Relaxed surfaces of BaNb7O9 (P4/mmm)

Miller indices refer to the conventional cell with roughly a = 4.2 Å, c = 12.4 Å. A slab's termination, or an adsorbate's site, needn't be the most stable one. Unless it was free, the lattice is the bulk crystal's, which may come from another functional.

A (100) slab with BaNb2O5 beyond the crystal's formula (Ba3Nb16O23), relaxed in r2SCAN:
42
Lattice="4.201 0 0 0 12.443 0 0 0 24.202" pbc="T T F"
O 2.101 2.047 7.946
O 0 4.113 7.911
O 2.101 6.222 7.919
O 0 8.33 7.911
O 2.101 10.396 7.946
Nb 2.101 4.095 8.014
Nb 2.101 8.348 8.014
Ba 0 0 8.077
O 2.101 0 9.92
Nb 2.101 6.222 9.937
O 0 1.998 10.034
Nb 2.101 2.122 9.972
Nb 0 4.098 9.951
Nb 0 8.345 9.951
Nb 2.101 10.321 9.972
O 0 10.445 10.034
O 0 6.222 10.057
Ba 0 0 12.101
O 2.101 2.004 12.101
Nb 2.101 4.1 12.101
O 0 4.155 12.101
O 2.101 6.222 12.101
O 0 8.288 12.101
Nb 2.101 8.343 12.101
O 2.101 10.439 12.101
O 0 6.222 14.145
O 0 1.998 14.168
Nb 2.101 2.122 14.23
Nb 2.101 10.321 14.23
O 0 10.445 14.168
O 2.101 0 14.282
Nb 0 4.098 14.251
Nb 2.101 6.222 14.265
Nb 0 8.345 14.251
Ba 0 0 16.125
Nb 2.101 4.095 16.188
Nb 2.101 8.348 16.188
O 2.101 2.047 16.256
O 0 4.113 16.292
O 2.101 6.222 16.283
O 0 8.33 16.292
O 2.101 10.396 16.256

A (100) slab with Nb4O10 beyond the crystal's formula (Ba4Nb32O46), relaxed in r2SCAN:
82
Lattice="8.402 0 0 0 12.443 0 0 0 24.202" pbc="T T F"
O 4.201 4.128 7.918
O 0 4.179 7.945
O 2.094 6.222 7.936
O 6.309 6.222 7.936
O 0 8.264 7.945
O 4.201 8.315 7.918
Ba 0 0 7.973
O 1.952 2.123 7.968
O 6.45 2.123 7.968
Nb 2.094 4.113 8.022
Nb 6.308 4.113 8.022
Nb 2.094 8.33 8.022
Nb 6.308 8.33 8.022
O 1.952 10.32 7.968
O 6.45 10.32 7.968
Nb 2.125 2.052 9.938
Nb 6.277 2.052 9.938
Nb 4.201 4.088 9.939
Nb 4.201 8.355 9.939
Nb 2.125 10.391 9.938
Nb 6.277 10.391 9.938
O 1.993 0 10.02
O 6.409 0 10.02
Nb 0 4.089 9.964
Nb 2.101 6.222 9.968
Nb 6.301 6.222 9.968
Nb 0 8.354 9.964
O 0 2.024 10.052
O 4.201 2.009 10.077
O 0 6.222 10.083
O 4.201 6.222 10.068
O 0 10.419 10.052
O 4.201 10.434 10.077
Ba 0 0 12.101
Ba 4.201 0 12.101
O 2.093 2.02 12.101
O 6.309 2.02 12.101
O 0 4.134 12.101
Nb 2.107 4.075 12.101
O 4.201 4.143 12.101
Nb 6.295 4.075 12.101
O 2.106 6.222 12.101
O 6.296 6.222 12.101
O 0 8.309 12.101
O 4.201 8.3 12.101
Nb 2.107 8.368 12.101
Nb 6.295 8.368 12.101
O 2.093 10.423 12.101
O 6.309 10.423 12.101
O 4.201 2.009 14.125
O 0 6.222 14.119
O 4.201 6.222 14.134
O 4.201 10.434 14.125
O 1.993 0 14.182
O 6.409 0 14.182
O 0 2.024 14.15
Nb 0 4.089 14.238
Nb 2.101 6.222 14.234
Nb 6.301 6.222 14.234
Nb 0 8.354 14.238
O 0 10.419 14.15
Nb 2.125 2.052 14.264
Nb 6.277 2.052 14.264
Nb 4.201 4.088 14.263
Nb 4.201 8.355 14.263
Nb 2.125 10.391 14.264
Nb 6.277 10.391 14.264
Ba 0 0 16.229
O 1.952 2.123 16.234
O 6.45 2.123 16.234
Nb 2.094 4.113 16.18
Nb 6.308 4.113 16.18
Nb 2.094 8.33 16.18
Nb 6.308 8.33 16.18
O 1.952 10.32 16.234
O 6.45 10.32 16.234
O 4.201 4.128 16.284
O 0 4.179 16.257
O 2.094 6.222 16.266
O 6.309 6.222 16.266
O 0 8.264 16.257
O 4.201 8.315 16.284

A (100) slab with Ba2Nb4O8 beyond the crystal's formula (Ba6Nb32O44), relaxed in r2SCAN:
82
Lattice="4.201 0 0 0 24.886 0 0 0 24.202" pbc="T T F"
O 2.101 2.154 7.838
O 2.101 22.732 7.838
O 0 4.225 7.861
O 2.101 6.341 7.923
O 2.101 18.545 7.923
O 0 20.661 7.861
Ba 0 0 7.979
Nb 2.101 4.198 7.962
O 0 8.457 7.964
Ba 0 12.443 8.046
O 0 16.429 7.964
Nb 2.101 20.688 7.962
Nb 2.101 8.452 8.078
O 2.101 10.522 8.067
O 2.101 14.364 8.067
Nb 2.101 16.434 8.078
O 2.101 0 9.724
O 0 2.041 9.922
Nb 2.101 2.166 9.855
Nb 0 4.146 9.898
Nb 2.101 6.277 9.944
Nb 2.101 18.609 9.944
Nb 0 20.741 9.898
Nb 2.101 22.72 9.855
O 0 22.845 9.922
Nb 0 8.411 10.003
Nb 0 16.475 10.003
O 0 6.282 10.058
Nb 2.101 10.402 10.093
O 0 10.544 10.133
O 0 14.342 10.133
Nb 2.101 14.484 10.093
O 0 18.604 10.058
Ba 0 0 11.893
O 2.101 1.972 11.992
O 2.101 22.915 11.992
O 0 4.139 12.052
Nb 2.101 4.076 12.063
O 2.101 6.222 12.101
Nb 2.101 8.367 12.139
Nb 2.101 16.519 12.139
O 2.101 18.665 12.101
O 0 20.747 12.052
Nb 2.101 20.81 12.063
O 0 8.304 12.15
O 2.101 10.472 12.21
O 2.101 14.415 12.21
O 0 16.582 12.15
Ba 0 12.443 12.309
O 0 1.899 14.069
Nb 2.101 2.041 14.109
O 0 6.161 14.144
O 0 18.725 14.144
Nb 2.101 22.845 14.109
O 0 22.987 14.069
Nb 0 4.032 14.199
Nb 0 20.854 14.199
Nb 2.101 6.166 14.258
Nb 0 8.297 14.304
Nb 2.101 10.277 14.347
O 0 10.402 14.28
O 0 14.484 14.28
Nb 2.101 14.609 14.347
Nb 0 16.589 14.304
Nb 2.101 18.72 14.258
O 2.101 12.443 14.478
O 2.101 1.921 16.135
Nb 2.101 3.991 16.124
Nb 2.101 20.895 16.124
O 2.101 22.965 16.135
Ba 0 0 16.156
O 0 3.986 16.238
Nb 2.101 8.245 16.241
Ba 0 12.443 16.223
Nb 2.101 16.641 16.241
O 0 20.9 16.238
O 2.101 6.102 16.279
O 0 8.218 16.341
O 0 16.668 16.341
O 2.101 18.784 16.279
O 2.101 10.289 16.364
O 2.101 14.597 16.364
